Relaxed structures: Mg2Rh5CoB2

One point defect at a time was put into Mg2Rh5CoB2: Mg vacancy; Co vacancy; B-on-Rh antisite (14-fold site). The perfect cell has 40 atoms. Its lattice was held, and the atoms relaxed.

A neutral Mg vacancy in Mg2Rh5CoB2 (P4/mbm), 40-atom cell, spin-polarized, relaxed in r2SCAN:
{"group": "Amm2", "cell": {"a": 5.802, "b": 13.17, "c": 13.17}, "sites": [["B", "2a", 0, 0, 0.1256], ["B", "2a", 0, 0, 0.8683], ["B", "2b", 0.5, 0, 0.1254], ["B", "2b", 0.5, 0, 0.8712], ["B", "4d", 0, 0.1255, 0.5019], ["B", "4e", 0.5, 0.1255, 0.5015], ["Co", "4d", 0, 0.2498, 0.7501], ["Co", "4e", 0.5, 0.2497, 0.7503], ["Mg", "2a", 0, 0, 0.3249], ["Mg", "2b", 0.5, 0, 0.3269], ["Mg", "2b", 0.5, 0, 0.6761], ["Mg", "4d", 0, 0.1759, 0.9991], ["Mg", "4e", 0.5, 0.1763, 0.9982], ["Rh", "4c", 0.2467, 0, 0.5024], ["Rh", "4c", 0.2503, 0, 0.9994], ["Rh", "8f", 0.2479, 0.107, 0.8216], ["Rh", "8f", 0.2491, 0.1798, 0.6065], ["Rh", "8f", 0.2503, 0.1065, 0.1782], ["Rh", "8f", 0.2503, 0.1772, 0.3935]]}

A neutral Mg vacancy in Mg2Rh5CoB2 (P4/mbm), 40-atom cell, spin-polarized, relaxed in PBEsol:
{"group": "Amm2", "cell": {"a": 5.727, "b": 13.135, "c": 13.135}, "sites": [["B", "2a", 0, 0, 0.1252], ["B", "2a", 0, 0, 0.8688], ["B", "2b", 0.5, 0, 0.1249], ["B", "2b", 0.5, 0, 0.8714], ["B", "4d", 0, 0.1253, 0.5019], ["B", "4e", 0.5, 0.1252, 0.5016], ["Co", "4d", 0, 0.2498, 0.2502], ["Co", "4e", 0.5, 0.2498, 0.7503], ["Mg", "2a", 0, 0, 0.3246], ["Mg", "2b", 0.5, 0, 0.3263], ["Mg", "2b", 0.5, 0, 0.6766], ["Mg", "4d", 0, 0.1763, 0.9991], ["Mg", "4e", 0.5, 0.1766, 0.9984], ["Rh", "4c", 0.2469, 0, 0.5026], ["Rh", "4c", 0.2502, 0, 0.9991], ["Rh", "8f", 0.2476, 0.1077, 0.8214], ["Rh", "8f", 0.2488, 0.1795, 0.6074], ["Rh", "8f", 0.2503, 0.1771, 0.393], ["Rh", "8f", 0.2503, 0.107, 0.178]]}

A neutral Co vacancy in Mg2Rh5CoB2 (P4/mbm), 40-atom cell, spin-polarized, relaxed in r2SCAN:
{"group": "P4/m", "cell": {"a": 9.312, "c": 5.802}, "sites": [["B", "4j", 0.1246, 0.3704, 0], ["B", "4k", 0.1203, 0.3626, 0.5], ["Co", "1b", 0, 0, 0.5], ["Co", "1c", 0.5, 0.5, 0], ["Co", "1d", 0.5, 0.5, 0.5], ["Mg", "4j", 0.1768, 0.6751, 0], ["Mg", "4k", 0.1745, 0.677, 0.5], ["Rh", "4i", 0, 0.5, 0.2499], ["Rh", "8l", 0.0686, 0.2103, 0.2473], ["Rh", "8l", 0.2838, 0.4269, 0.2515]]}

A neutral Co vacancy in Mg2Rh5CoB2 (P4/mbm), 40-atom cell, spin-polarized, relaxed in PBEsol:
{"group": "P4/m", "cell": {"a": 9.288, "c": 5.727}, "sites": [["B", "4j", 0.1244, 0.3707, 0], ["B", "4k", 0.1204, 0.3632, 0.5], ["Co", "1b", 0, 0, 0.5], ["Co", "1c", 0.5, 0.5, 0], ["Co", "1d", 0.5, 0.5, 0.5], ["Mg", "4j", 0.1773, 0.6752, 0], ["Mg", "4k", 0.1751, 0.6771, 0.5], ["Rh", "4i", 0, 0.5, 0.25], ["Rh", "8l", 0.0678, 0.2094, 0.2473], ["Rh", "8l", 0.2842, 0.4275, 0.2514]]}

A neutral B-on-Rh antisite (14-fold site) in Mg2Rh5CoB2 (P4/mbm), 40-atom cell, spin-polarized, relaxed in r2SCAN:
40
Lattice="0 0 5.8024 9.3123 0 0 0 9.3123 0" pbc="T T T"
B 1.041 3.205 0.005
Co 4.669 4.627 0.002
Co 0.289 0.896 0.491
Rh 7.275 0.584 1.432
Rh 5.285 2.592 1.432
Rh 2.619 3.85 1.393
Rh 9.293 4.542 1.425
Rh 6.689 5.303 1.445
Rh 8.679 7.318 1.416
Rh 1.963 8.553 1.423
Rh 4.616 9.261 1.436
Rh 3.992 6.612 1.45
B 0.816 2.45 1.667
Co 0.012 0.045 2.798
B 5.869 1.118 2.908
Mg 3.052 1.594 2.879
Mg 7.574 3.024 2.886
B 1.241 3.651 2.93
Co 4.639 4.612 2.886
B 8.17 5.914 2.903
Mg 1.621 6.247 2.896
Mg 6.293 7.647 2.886
B 3.408 8.12 2.901
Rh 0.646 2.005 4.07
Rh 7.356 0.63 4.348
Rh 5.291 2.606 4.343
Rh 6.658 5.329 4.332
Rh 3.963 6.623 4.336
Rh 8.682 7.369 4.321
Rh 1.946 8.646 4.347
Rh 4.657 9.264 4.337
Rh 2.643 3.929 4.401
Rh 9.28 4.63 4.361
B 5.833 1.117 5.778
Mg 2.998 1.552 5.756
Mg 7.594 3.006 5.763
B 8.14 5.892 5.771
Mg 1.628 6.239 5.789
Mg 6.283 7.639 5.786
B 3.445 8.087 5.781

A neutral B-on-Rh antisite (14-fold site) in Mg2Rh5CoB2 (P4/mbm), 40-atom cell, spin-polarized, relaxed in PBEsol:
40
Lattice="0 0 5.7274 9.2878 0 0 0 9.2878 0" pbc="T T T"
B 0.975 3.075 0.041
Co 4.649 4.618 0.12
Co 0.29 0.918 0.516
Rh 2.583 3.817 1.348
Rh 7.262 0.583 1.406
Rh 5.271 2.565 1.415
Rh 9.263 4.524 1.407
Rh 6.682 5.308 1.425
Rh 3.979 6.621 1.436
Rh 8.68 7.317 1.388
Rh 1.961 8.545 1.395
Rh 4.615 9.235 1.415
B 0.764 2.392 1.712
Co 0.03 0.109 2.703
Co 4.622 4.601 2.746
Mg 3.048 1.592 2.835
Mg 6.291 7.628 2.847
B 5.862 1.118 2.885
Mg 7.541 3.024 2.853
B 1.243 3.658 2.906
B 8.164 5.89 2.871
Mg 1.627 6.227 2.856
B 3.395 8.108 2.877
Rh 0.646 1.993 3.992
Rh 7.362 0.626 4.298
Rh 5.26 2.623 4.289
Rh 2.671 3.936 4.332
Rh 9.254 4.615 4.315
Rh 6.609 5.3 4.278
Rh 3.967 6.585 4.281
Rh 8.671 7.361 4.254
Rh 1.921 8.637 4.29
Rh 4.651 9.237 4.277
B 5.811 1.119 5.687
Mg 2.987 1.542 5.676
Mg 7.563 2.998 5.694
B 8.132 5.884 5.686
Mg 1.636 6.219 5.712
Mg 6.277 7.619 5.707
B 3.445 8.073 5.689
